Relaxed structures: P63/mmc NbSe2(0001) on R-3c Ga2O3(0001)

9 cells of NbSe2(0001) on 4 of Ga2O3(0001), with [2-1-10] along [1-210]; the film is strained by −4.1% and −4.1% in the plane and +2.6% along its normal. The learned potential PET-MAD placed the film on the substrate, for up to three pairs of terminations. DFT then relaxed up to 6 Å on each side of the interface, with the rest of the substrate held and the rest of the film rigid, and the same atoms of each slab alone.

The interface (64 Ga, 18 Nb, 96 O and 36 Se atoms), relaxed in r2SCAN+rVV10:
214
Lattice="9.971 0 0 -4.9855 8.6351 0 0 0 43.2" pbc="T T F"
Ga 0 2.878 7.309
Ga 4.985 2.878 7.309
Ga -2.493 7.196 7.309
Ga 2.492 7.196 7.309
O 1.554 0.06 7.444
O 6.54 0.06 7.444
O 4.155 1.317 7.445
O 9.14 1.317 7.445
O 1.766 2.94 7.443
O 6.752 2.94 7.443
O -0.939 4.377 7.444
O 4.047 4.377 7.444
O 1.662 5.634 7.445
O 6.647 5.634 7.445
O -0.726 7.258 7.443
O 4.259 7.258 7.443
Ga 2.492 1.438 8.333
Ga 7.477 1.438 8.333
Ga -0.001 5.756 8.333
Ga 4.984 5.756 8.333
Ga -0.001 0 8.686
Ga 4.985 0 8.686
Ga -2.493 4.318 8.686
Ga 2.492 4.318 8.686
O 3.268 0.106 9.683
O 8.253 0.106 9.683
O 0.952 1.434 9.684
O 5.938 1.434 9.684
O 3.258 2.776 9.683
O 8.244 2.776 9.683
O 0.775 4.424 9.683
O 5.761 4.424 9.683
O -1.541 5.751 9.684
O 3.445 5.751 9.684
O 0.765 7.094 9.683
O 5.751 7.094 9.683
Ga -0.001 2.879 10.54
Ga 4.985 2.879 10.54
Ga -2.494 7.196 10.54
Ga 2.492 7.196 10.54
Ga 2.493 1.44 11.102
Ga 7.478 1.44 11.102
Ga 0 5.757 11.102
Ga 4.985 5.757 11.102
O -0.756 1.568 11.934
O 4.229 1.568 11.934
O 1.513 2.878 11.934
O 6.498 2.878 11.934
O -0.756 4.188 11.934
O 4.229 4.188 11.934
O -3.249 5.886 11.934
O 1.736 5.886 11.934
O -0.98 7.196 11.934
O 4.005 7.196 11.934
O -3.249 8.506 11.934
O 1.736 8.506 11.934
Ga 0 0 12.758
Ga 4.985 0 12.758
Ga -2.493 4.318 12.758
Ga 2.493 4.318 12.758
Ga 0 2.878 13.346
Ga 4.986 2.878 13.346
Ga -2.493 7.196 13.346
Ga 2.493 7.196 13.346
O 3.473 0 14.17
O 8.458 0 14.17
O 0.756 1.31 14.17
O 5.742 1.31 14.17
O -1.736 3.008 14.17
O 3.249 3.008 14.17
O 0.98 4.318 14.17
O 5.966 4.318 14.17
O -1.736 5.628 14.17
O 3.249 5.628 14.17
O -4.229 7.325 14.17
O 0.756 7.325 14.17
Ga 2.493 1.439 14.995
Ga 7.478 1.439 14.995
Ga 0 5.757 14.995
Ga 4.986 5.757 14.995
Ga 0 0 15.583
Ga 4.985 0 15.583
Ga -2.493 4.318 15.583
Ga 2.493 4.318 15.583
O 1.736 0.129 16.407
O 6.722 0.129 16.407
O 4.005 1.439 16.407
O 8.991 1.439 16.407
O 1.736 2.749 16.407
O 6.722 2.749 16.407
O -0.756 4.447 16.407
O 4.229 4.447 16.407
O 1.513 5.757 16.407
O 6.498 5.757 16.407
O -0.756 7.067 16.407
O 4.229 7.067 16.407
Ga 0 2.878 17.232
Ga 4.986 2.878 17.232
Ga -2.493 7.196 17.232
Ga 2.493 7.196 17.232
Ga 2.493 1.439 17.82
Ga 7.478 1.439 17.82
Ga 0 5.757 17.82
Ga 4.986 5.757 17.82
O 0.751 1.564 18.639
O 5.735 1.562 18.635
O -1.519 2.881 18.639
O 3.471 2.887 18.636
O 0.76 4.186 18.631
O 5.75 4.185 18.636
O -1.74 5.885 18.632
O 3.25 5.879 18.639
O -4.007 7.203 18.639
O 0.982 7.199 18.632
O -1.732 8.51 18.639
O 3.255 8.503 18.639
Ga -0.001 0 19.47
Ga -2.488 4.323 19.456
Ga 2.486 4.318 19.456
Ga 0.002 8.628 19.457
Ga -0.001 2.87 20.039
Ga 4.986 2.877 20.016
Ga -2.5 7.201 20.039
Ga 2.5 7.199 20.039
O 1.534 0.017 20.887
O 6.524 0.01 20.873
O 4.205 1.343 20.895
O 9.19 1.321 20.888
O 1.732 2.981 20.873
O 6.706 2.97 20.895
O -0.955 4.321 20.866
O 4.047 4.321 20.895
O 1.719 5.647 20.866
O 6.7 5.645 20.872
O -0.766 7.301 20.866
O 4.233 7.298 20.886
Ga 0 5.757 21.849
Ga 2.472 1.438 21.878
Ga 7.489 1.422 21.878
Ga 4.994 5.774 21.877
Ga 0 0 22.244
Ga 4.978 0.002 22.209
Ga 2.499 4.323 22.208
Ga 7.481 4.309 22.208
O 3.32 0.126 23.122
O 8.296 0.076 23.126
O 0.903 1.413 23.125
O 5.931 1.375 23.113
O 3.21 2.811 23.113
O 8.202 2.812 23.122
O 5.815 4.45 23.113
O 0.849 4.462 23.091
O -1.547 5.67 23.09
O 3.435 5.696 23.122
O 0.697 7.139 23.093
O 5.755 7.145 23.123
Ga 4.986 2.879 23.166
Ga -0.01 2.929 23.403
Ga -2.446 7.179 23.395
Ga 2.454 7.162 23.398
Se 4.969 0.957 26.039
Se 3.335 3.831 26.045
Se 6.641 3.815 26.04
Se 1.662 0.929 26.068
Se 8.321 0.955 26.072
Se -0.014 3.756 26.083
Se -1.719 6.749 26.074
Se 1.728 6.732 26.078
Se 4.974 6.708 26.064
Nb -0.006 5.756 27.7
Nb 3.352 0.078 27.798
Nb 6.617 0.083 27.77
Nb 1.751 2.832 27.771
Nb 8.211 2.841 27.797
Nb 4.98 2.871 27.802
Nb 3.394 5.684 27.799
Nb 6.575 5.677 27.771
Nb 4.982 8.621 27.791
Se 0.006 3.828 29.396
Se -1.661 6.696 29.411
Se 1.659 6.707 29.402
Se 1.656 0.943 29.513
Se 8.317 0.937 29.511
Se 4.989 0.953 29.539
Se 3.327 3.816 29.534
Se 6.637 3.831 29.538
Se 4.994 6.709 29.517
Se 0.045 1.88 32.525
Se 3.369 1.88 32.525
Se 6.692 1.88 32.525
Se -1.617 4.758 32.525
Se 1.707 4.758 32.525
Se 5.03 4.758 32.525
Se -3.279 7.636 32.525
Se 0.045 7.636 32.525
Se 3.368 7.636 32.525
Nb -1.616 2.836 34.223
Nb 1.707 2.836 34.223
Nb 5.031 2.836 34.223
Nb -3.278 5.715 34.223
Nb 0.045 5.715 34.223
Nb 3.369 5.715 34.223
Nb -4.94 8.593 34.223
Nb -1.616 8.593 34.223
Nb 1.707 8.593 34.223
Se 0.044 1.878 35.949
Se 3.367 1.878 35.949
Se 6.691 1.878 35.949
Se -1.618 4.756 35.949
Se 1.706 4.756 35.949
Se 5.029 4.756 35.949
Se -3.28 7.634 35.949
Se 0.044 7.634 35.949
Se 3.367 7.634 35.949

The strained slab of P63/mmc NbSe2(0001) alone (18 Nb and 36 Se atoms), relaxed in r2SCAN+rVV10:
54
Lattice="9.971 0 0 -4.9855 8.6351 0 0 0 23.04" pbc="T T F"
Se 1.665 0.945 6.618
Se 4.988 0.945 6.618
Se 8.312 0.945 6.618
Se 0.003 3.823 6.618
Se 3.326 3.823 6.618
Se 6.65 3.823 6.618
Se -1.659 6.701 6.618
Se 1.665 6.701 6.618
Se 4.988 6.701 6.618
Nb 1.665 2.861 8.344
Nb 4.988 2.861 8.344
Nb 8.312 2.861 8.344
Nb 0.003 5.74 8.344
Nb 3.327 5.74 8.344
Nb 6.65 5.74 8.344
Nb -1.659 8.618 8.344
Nb 1.665 8.618 8.344
Nb 4.988 8.618 8.344
Se 1.665 0.942 10.043
Se 4.988 0.942 10.043
Se 8.312 0.942 10.043
Se 0.003 3.82 10.043
Se 3.326 3.82 10.043
Se 6.65 3.82 10.043
Se -1.659 6.699 10.043
Se 1.665 6.699 10.043
Se 4.988 6.699 10.043
Se 0.001 1.915 12.999
Se 3.325 1.915 12.999
Se 6.649 1.915 12.999
Se -1.661 4.793 12.999
Se 1.663 4.793 12.999
Se 4.987 4.793 12.999
Se -3.322 7.672 12.999
Se 0.001 7.672 12.999
Se 3.325 7.672 12.999
Nb 1.664 2.872 14.697
Nb 4.987 2.872 14.697
Nb 8.311 2.872 14.697
Nb 0.002 5.75 14.697
Nb 3.326 5.75 14.697
Nb 6.649 5.75 14.697
Nb -1.66 8.628 14.697
Nb 1.664 8.628 14.697
Nb 4.987 8.628 14.697
Se 0 1.913 16.422
Se 3.324 1.913 16.422
Se 6.647 1.913 16.422
Se -1.662 4.791 16.422
Se 1.662 4.791 16.422
Se 4.986 4.791 16.422
Se -3.324 7.67 16.422
Se 0 7.67 16.422
Se 3.324 7.67 16.422
